Relaxed structures from a DFT study of interstitial Ni at the P core of the 30° Shockley partial in GaP (F-43m)

They can include metastable forms and reference structures, such as a clean host or a free molecule. Learned potentials proposed many of the starting structures, and made any amorphous part.

The defect in the perfect supercell (Ga288NiP288), relaxed in r2SCAN:
577
Lattice="20.0321 -18.8864 0 20.0321 18.8864 0 0 0 15.4207" pbc="T T T"
P 20.035 -16.523 0
Ga 22.26 -15.737 0
P 15.581 -13.375 0
P 22.258 -13.377 0
Ga 17.807 -12.589 0
Ga 24.484 -12.59 0
P 11.13 -10.23 0
P 17.806 -10.229 0
P 24.482 -10.229 0
Ga 13.355 -9.443 0
Ga 20.031 -9.442 0
Ga 26.707 -9.442 0
P 13.355 -7.082 0
P 20.03 -7.082 0
P 26.714 -7.08 0
Ga 8.905 -6.295 0
Ga 15.58 -6.295 0
Ga 22.255 -6.295 0
Ga 28.945 -6.291 0
Ni 32.652 -4.981 0
P 8.905 -3.934 0
P 15.58 -3.934 0
P 22.253 -3.934 0
P 28.907 -3.929 0
P 35.615 -3.934 0
Ga 4.456 -3.147 0
Ga 11.13 -3.147 0
Ga 17.806 -3.147 0
Ga 24.477 -3.147 0
Ga 31.106 -3.107 0
P 4.454 -0.786 0
P 11.131 -0.786 0
P 17.807 -0.786 0
P 24.483 -0.786 0
P 31.168 -0.769 0
P 37.845 -0.783 0
Ga 0.005 0.003 0
Ga 6.68 0 0
Ga 13.356 0.001 0
Ga 20.032 0.001 0
Ga 26.709 0.001 0
Ga 33.4 0.004 0
P 6.678 2.36 0
P 13.356 2.362 0
P 20.033 2.361 0
P 26.709 2.362 0
P 33.389 2.364 0
Ga 8.904 3.146 0
Ga 15.582 3.148 0
Ga 22.259 3.149 0
Ga 28.935 3.15 0
Ga 35.616 3.151 0
P 8.901 5.506 0
P 15.582 5.509 0
P 22.259 5.509 0
P 28.936 5.51 0
Ga 11.127 6.291 0
Ga 17.808 6.296 0
Ga 24.485 6.296 0
Ga 31.162 6.296 0
P 11.111 8.653 0
P 17.809 8.657 0
P 24.485 8.657 0
Ga 13.334 9.423 0
Ga 20.035 9.445 0
Ga 26.711 9.444 0
P 13.39 11.782 0
P 20.039 11.805 0
P 26.712 11.805 0
Ga 15.607 12.582 0
Ga 22.264 12.592 0
P 22.263 14.953 0
Ga 17.813 15.741 0
Ga 18.923 -15.735 1.928
P 18.921 -13.375 1.928
P 25.594 -13.38 1.928
Ga 14.468 -12.59 1.928
Ga 21.146 -12.589 1.928
P 14.467 -10.229 1.928
P 21.144 -10.229 1.928
P 27.812 -10.237 1.929
Ga 10.017 -9.443 1.927
Ga 16.693 -9.442 1.928
Ga 23.369 -9.443 1.928
P 10.018 -7.082 1.927
P 16.693 -7.082 1.928
P 23.368 -7.082 1.927
P 30.027 -7.097 1.939
Ga 12.243 -6.295 1.927
Ga 18.918 -6.295 1.928
Ga 25.594 -6.296 1.926
P 5.568 -3.934 1.928
P 12.243 -3.934 1.927
P 18.917 -3.934 1.928
P 25.584 -3.935 1.93
Ga 7.793 -3.147 1.928
Ga 14.468 -3.147 1.927
Ga 21.142 -3.147 1.928
Ga 27.804 -3.145 1.929
Ga 34.517 -3.132 1.943
P 1.117 -0.786 1.928
P 7.793 -0.786 1.928
P 14.469 -0.786 1.927
P 21.145 -0.786 1.928
P 27.822 -0.785 1.928
P 34.512 -0.774 1.929
Ga 3.342 0.001 1.928
Ga 10.018 0.001 1.928
Ga 16.694 0.001 1.927
Ga 23.37 0.001 1.928
Ga 30.049 0.004 1.93
Ga 36.736 0.008 1.928
P 3.34 2.361 1.928
P 10.018 2.361 1.928
P 16.695 2.361 1.927
P 23.371 2.362 1.928
P 30.048 2.364 1.928
P 36.73 2.367 1.928
Ga 5.565 3.146 1.928
Ga 12.243 3.148 1.927
Ga 18.92 3.149 1.927
Ga 25.597 3.149 1.928
Ga 32.275 3.149 1.928
P 12.243 5.509 1.927
P 18.921 5.509 1.927
P 25.597 5.509 1.927
P 32.274 5.51 1.928
Ga 7.787 6.291 1.928
Ga 14.47 6.295 1.928
Ga 21.146 6.296 1.927
Ga 27.823 6.297 1.928
P 14.468 8.657 1.927
P 21.147 8.657 1.928
P 27.823 8.657 1.927
Ga 10.003 9.434 1.934
Ga 16.696 9.444 1.927
Ga 23.373 9.444 1.928
P 16.711 11.804 1.933
P 23.375 11.805 1.928
Ga 18.933 12.593 1.931
Ga 25.6 12.592 1.928
P 18.927 14.954 1.928
Ga 21.151 15.74 1.928
Ga 32.247 -6.335 1.976
P 32.293 -3.91 1.956
P 20.034 -16.524 3.855
Ga 22.26 -15.738 3.855
P 15.581 -13.377 3.855
P 22.258 -13.378 3.855
Ga 17.806 -12.59 3.855
Ga 24.483 -12.592 3.856
P 11.129 -10.229 3.855
P 17.805 -10.229 3.855
P 24.479 -10.231 3.856
Ga 13.355 -9.442 3.855
Ga 20.031 -9.443 3.855
Ga 26.704 -9.446 3.857
P 13.355 -7.082 3.855
P 20.03 -7.082 3.855
P 26.698 -7.085 3.858
Ga 8.905 -6.295 3.855
Ga 15.58 -6.295 3.855
Ga 22.256 -6.295 3.855
Ga 28.921 -6.303 3.862
P 8.906 -3.934 3.855
P 15.58 -3.934 3.855
P 22.253 -3.934 3.857
P 28.918 -3.941 3.853
P 35.629 -3.932 3.862
Ga 4.456 -3.147 3.855
Ga 11.131 -3.147 3.855
Ga 17.805 -3.147 3.855
Ga 24.477 -3.147 3.858
Ga 31.134 -3.15 3.865
P 4.455 -0.786 3.855
P 11.131 -0.786 3.855
P 17.807 -0.786 3.855
P 24.483 -0.786 3.855
P 31.161 -0.787 3.855
P 37.844 -0.784 3.856
Ga 0.005 0.002 3.856
Ga 6.68 0.001 3.855
Ga 13.356 0.001 3.855
Ga 20.032 0.001 3.855
Ga 26.709 0.001 3.856
Ga 33.389 0.001 3.855
P 6.679 2.361 3.855
P 13.356 2.361 3.855
P 20.033 2.362 3.855
P 26.71 2.362 3.855
P 33.387 2.362 3.856
Ga 8.905 3.148 3.855
Ga 15.582 3.147 3.855
Ga 22.259 3.149 3.855
Ga 35.614 3.149 3.855
Ga 28.935 3.15 3.856
P 8.904 5.509 3.855
P 15.582 5.508 3.856
P 22.259 5.509 3.855
P 28.935 5.51 3.855
Ga 11.13 6.295 3.856
Ga 17.808 6.296 3.855
Ga 24.485 6.296 3.855
Ga 31.162 6.296 3.855
P 11.13 8.656 3.856
P 17.808 8.656 3.855
P 24.485 8.657 3.855
Ga 13.358 9.441 3.856
Ga 20.034 9.444 3.855
Ga 26.711 9.444 3.855
P 13.37 11.802 3.866
P 20.041 11.804 3.858
P 26.712 11.805 3.855
Ga 15.594 12.596 3.854
Ga 22.265 12.592 3.857
P 22.263 14.953 3.856
Ga 17.819 15.741 3.859
Ga 18.92 -15.738 5.783
P 18.919 -13.377 5.783
P 25.597 -13.377 5.783
Ga 14.468 -12.59 5.783
Ga 21.145 -12.591 5.783
P 14.467 -10.229 5.783
P 21.143 -10.23 5.783
P 27.822 -10.23 5.783
Ga 10.017 -9.442 5.783
Ga 16.693 -9.443 5.783
Ga 23.368 -9.443 5.784
P 10.018 -7.082 5.783
P 16.692 -7.082 5.782
P 23.366 -7.082 5.784
P 30.049 -7.082 5.783
Ga 12.243 -6.295 5.783
Ga 18.917 -6.295 5.782
Ga 25.59 -6.295 5.786
Ga 32.276 -6.294 5.785
P 5.569 -3.934 5.783
P 12.243 -3.934 5.783
P 18.917 -3.934 5.783
P 25.592 -3.934 5.784
P 32.274 -3.934 5.781
Ga 7.794 -3.147 5.783
Ga 14.468 -3.147 5.783
Ga 21.141 -3.147 5.783
Ga 27.817 -3.147 5.786
Ga 34.502 -3.147 5.782
P 1.117 -0.786 5.783
P 7.793 -0.786 5.783
P 14.469 -0.786 5.783
P 21.145 -0.786 5.783
P 27.823 -0.786 5.783
P 34.502 -0.786 5.783
Ga 3.342 0.001 5.783
Ga 10.018 0.001 5.783
Ga 16.694 0 5.783
Ga 23.37 0.001 5.783
Ga 30.049 0.002 5.783
Ga 36.728 0.001 5.782
P 3.341 2.362 5.783
P 10.018 2.361 5.783
P 16.695 2.361 5.783
P 23.371 2.362 5.783
P 30.048 2.363 5.783
P 36.727 2.362 5.783
Ga 5.566 3.148 5.783
Ga 12.243 3.148 5.783
Ga 18.92 3.148 5.783
Ga 25.597 3.149 5.783
Ga 32.274 3.149 5.783
P 12.243 5.508 5.783
P 18.921 5.509 5.783
P 25.597 5.509 5.783
P 32.274 5.51 5.783
Ga 7.791 6.296 5.783
Ga 14.47 6.294 5.783
Ga 21.146 6.296 5.783
Ga 27.823 6.297 5.783
P 14.47 8.654 5.784
P 21.147 8.656 5.783
P 27.823 8.657 5.783
Ga 10.016 9.443 5.783
Ga 16.696 9.443 5.783
Ga 23.373 9.444 5.783
P 16.698 11.804 5.784
P 23.376 11.804 5.784
Ga 18.925 12.592 5.784
Ga 25.601 12.592 5.783
P 18.927 14.953 5.786
Ga 21.152 15.74 5.784
P 20.033 -16.525 7.71
Ga 22.259 -15.738 7.71
P 15.58 -13.378 7.71
P 22.258 -13.377 7.71
Ga 17.806 -12.591 7.71
Ga 24.484 -12.591 7.71
P 11.129 -10.229 7.71
P 17.805 -10.23 7.71
P 24.483 -10.23 7.71
Ga 13.355 -9.442 7.71
Ga 20.03 -9.443 7.71
Ga 26.709 -9.443 7.71
P 13.355 -7.082 7.71
P 20.028 -7.082 7.71
P 26.708 -7.082 7.71
Ga 8.906 -6.295 7.71
Ga 15.58 -6.295 7.71
Ga 22.252 -6.295 7.71
Ga 28.935 -6.295 7.71
P 8.906 -3.934 7.71
P 15.58 -3.934 7.71
P 22.254 -3.934 7.71
P 28.936 -3.934 7.71
P 35.613 -3.934 7.71
Ga 4.458 -3.147 7.71
Ga 11.131 -3.147 7.71
Ga 17.805 -3.147 7.71
Ga 24.479 -3.147 7.71
Ga 31.164 -3.147 7.71
P 4.455 -0.786 7.71
P 11.131 -0.786 7.71
P 17.807 -0.787 7.71
P 24.483 -0.786 7.71
P 31.162 -0.786 7.71
P 37.841 -0.786 7.71
Ga 0.003 0 7.71
Ga 6.68 0.001 7.71
Ga 13.356 0 7.71
Ga 20.032 0.001 7.71
Ga 26.709 0.001 7.71
Ga 33.388 0.001 7.71
P 6.679 2.361 7.71
P 13.356 2.361 7.71
P 20.033 2.361 7.71
P 26.71 2.362 7.71
P 33.387 2.361 7.71
Ga 8.905 3.148 7.71
Ga 15.582 3.147 7.71
Ga 22.258 3.149 7.71
Ga 28.935 3.15 7.71
Ga 35.613 3.148 7.71
P 8.904 5.509 7.71
P 15.583 5.507 7.71
P 22.259 5.509 7.71
P 28.935 5.51 7.71
Ga 11.13 6.295 7.71
Ga 17.808 6.296 7.71
Ga 24.485 6.296 7.71
Ga 31.161 6.297 7.71
P 11.13 8.656 7.71
P 17.809 8.656 7.71
P 24.485 8.657 7.71
Ga 13.356 9.442 7.71
Ga 20.035 9.443 7.71
Ga 26.711 9.444 7.71
P 13.356 11.803 7.71
P 20.037 11.804 7.71
P 26.713 11.805 7.71
Ga 15.583 12.592 7.71
Ga 22.263 12.592 7.71
P 22.265 14.952 7.71
Ga 17.809 15.739 7.71
Ga 18.92 -15.738 9.638
P 18.919 -13.377 9.638
P 25.597 -13.377 9.638
Ga 14.468 -12.59 9.638
Ga 21.145 -12.591 9.638
P 14.467 -10.229 9.638
P 21.143 -10.23 9.637
P 27.822 -10.23 9.638
Ga 10.017 -9.442 9.638
Ga 16.693 -9.443 9.638
Ga 23.368 -9.443 9.637
P 10.018 -7.082 9.638
P 16.692 -7.082 9.638
P 23.366 -7.082 9.636
P 30.049 -7.082 9.637
Ga 12.243 -6.295 9.638
Ga 18.917 -6.295 9.638
Ga 25.59 -6.295 9.635
Ga 32.276 -6.294 9.636
P 5.569 -3.934 9.638
P 12.243 -3.934 9.638
P 18.917 -3.934 9.638
P 25.592 -3.934 9.636
P 32.274 -3.934 9.64
Ga 7.794 -3.147 9.638
Ga 14.468 -3.147 9.638
Ga 21.141 -3.147 9.637
Ga 27.817 -3.147 9.635
Ga 34.502 -3.147 9.639
P 1.117 -0.786 9.637
P 7.793 -0.786 9.638
P 14.469 -0.786 9.638
P 21.145 -0.786 9.638
P 27.823 -0.786 9.638
P 34.502 -0.786 9.638
Ga 3.342 0.001 9.637
Ga 10.018 0.001 9.638
Ga 16.694 0 9.638
Ga 23.37 0.001 9.638
Ga 30.049 0.002 9.638
Ga 36.728 0.001 9.638
P 3.341 2.362 9.638
P 10.018 2.361 9.638
P 16.695 2.361 9.638
P 23.371 2.362 9.638
P 30.048 2.363 9.637
P 36.727 2.362 9.638
Ga 5.566 3.148 9.638
Ga 12.243 3.148 9.638
Ga 18.92 3.148 9.638
Ga 25.597 3.149 9.638
Ga 32.274 3.149 9.638
P 12.243 5.508 9.638
P 18.921 5.509 9.638
P 25.597 5.509 9.638
P 32.274 5.51 9.638
Ga 7.791 6.296 9.638
Ga 14.47 6.294 9.637
Ga 21.146 6.296 9.638
Ga 27.823 6.297 9.638
P 14.47 8.654 9.636
P 21.147 8.656 9.638
P 27.823 8.657 9.638
Ga 10.016 9.443 9.637
Ga 16.696 9.443 9.638
Ga 23.373 9.444 9.638
P 16.698 11.804 9.636
P 23.376 11.804 9.637
Ga 18.925 12.592 9.637
Ga 25.601 12.592 9.637
P 18.927 14.953 9.635
Ga 21.152 15.74 9.636
P 20.034 -16.524 11.565
Ga 22.26 -15.738 11.565
P 15.581 -13.377 11.565
P 22.258 -13.378 11.565
Ga 17.806 -12.59 11.565
Ga 24.483 -12.592 11.565
P 11.129 -10.229 11.566
P 17.805 -10.229 11.565
P 24.479 -10.231 11.565
Ga 13.355 -9.442 11.566
Ga 20.031 -9.443 11.565
Ga 26.704 -9.446 11.564
P 13.355 -7.082 11.566
P 20.03 -7.082 11.566
P 26.698 -7.085 11.562
Ga 8.905 -6.295 11.566
Ga 15.58 -6.295 11.566
Ga 22.256 -6.295 11.566
Ga 28.921 -6.303 11.558
P 8.906 -3.934 11.566
P 15.58 -3.934 11.566
P 22.253 -3.934 11.564
P 28.918 -3.941 11.568
P 35.629 -3.932 11.558
Ga 4.456 -3.147 11.565
Ga 11.131 -3.147 11.566
Ga 17.805 -3.147 11.566
Ga 24.477 -3.147 11.563
Ga 31.134 -3.15 11.555
P 4.455 -0.786 11.565
P 11.131 -0.786 11.565
P 17.807 -0.786 11.566
P 24.483 -0.786 11.565
P 31.161 -0.787 11.566
P 37.844 -0.784 11.565
Ga 0.005 0.002 11.565
Ga 6.68 0.001 11.565
Ga 13.356 0.001 11.566
Ga 20.032 0.001 11.566
Ga 26.709 0.001 11.565
Ga 33.389 0.001 11.565
P 6.679 2.361 11.565
P 13.356 2.361 11.566
P 20.033 2.362 11.566
P 26.71 2.362 11.565
P 33.387 2.362 11.565
Ga 8.905 3.148 11.565
Ga 15.582 3.147 11.565
Ga 22.259 3.149 11.566
Ga 35.614 3.149 11.565
Ga 28.935 3.15 11.565
P 8.904 5.509 11.565
P 15.582 5.508 11.565
P 22.259 5.509 11.566
P 28.935 5.51 11.565
Ga 11.13 6.295 11.565
Ga 17.808 6.296 11.565
Ga 24.485 6.296 11.566
Ga 31.162 6.296 11.565
P 11.13 8.656 11.564
P 17.808 8.656 11.566
P 24.485 8.657 11.566
Ga 13.358 9.441 11.565
Ga 20.034 9.444 11.565
Ga 26.711 9.444 11.566
P 13.37 11.802 11.554
P 20.041 11.804 11.562
P 26.712 11.805 11.565
Ga 15.594 12.596 11.567
Ga 22.265 12.592 11.564
P 22.263 14.953 11.565
Ga 17.819 15.741 11.562
Ga 32.247 -6.334 13.445
Ga 18.923 -15.735 13.493
P 18.921 -13.375 13.493
P 25.594 -13.38 13.493
Ga 14.468 -12.59 13.493
Ga 21.146 -12.589 13.493
P 14.467 -10.229 13.493
P 21.144 -10.229 13.493
P 27.812 -10.237 13.492
Ga 10.017 -9.443 13.493
Ga 16.693 -9.442 13.493
Ga 23.369 -9.443 13.493
P 10.018 -7.082 13.493
P 16.693 -7.082 13.493
P 23.368 -7.082 13.493
P 30.027 -7.097 13.481
Ga 12.243 -6.295 13.493
Ga 18.918 -6.295 13.493
Ga 25.594 -6.296 13.495
P 5.568 -3.934 13.493
P 12.243 -3.934 13.493
P 18.917 -3.934 13.493
P 25.584 -3.935 13.491
P 32.293 -3.91 13.465
Ga 7.793 -3.147 13.493
Ga 14.468 -3.147 13.493
Ga 21.142 -3.147 13.492
Ga 27.804 -3.145 13.492
Ga 34.517 -3.132 13.478
P 1.117 -0.786 13.493
P 7.793 -0.786 13.493
P 14.469 -0.786 13.493
P 21.145 -0.786 13.493
P 27.822 -0.785 13.493
P 34.512 -0.774 13.491
Ga 3.342 0.001 13.493
Ga 10.018 0.001 13.493
Ga 16.694 0.001 13.493
Ga 23.37 0.001 13.493
Ga 30.049 0.004 13.491
Ga 36.736 0.008 13.493
P 3.34 2.361 13.493
P 10.018 2.361 13.493
P 16.695 2.361 13.493
P 23.371 2.362 13.493
P 30.048 2.364 13.492
P 36.73 2.367 13.493
Ga 5.565 3.146 13.493
Ga 12.243 3.148 13.493
Ga 18.92 3.149 13.493
Ga 25.597 3.149 13.493
Ga 32.275 3.149 13.493
P 12.243 5.509 13.493
P 18.921 5.509 13.493
P 25.597 5.509 13.493
P 32.274 5.51 13.493
Ga 7.787 6.291 13.493
Ga 14.47 6.295 13.492
Ga 21.146 6.296 13.493
Ga 27.823 6.297 13.493
P 14.468 8.657 13.494
P 21.147 8.657 13.493
P 27.823 8.657 13.493
Ga 10.003 9.434 13.487
Ga 16.696 9.444 13.493
Ga 23.373 9.444 13.493
P 16.711 11.804 13.487
P 23.375 11.805 13.493
Ga 18.933 12.593 13.49
Ga 25.6 12.592 13.493
P 18.927 14.954 13.492
Ga 21.151 15.74 13.493
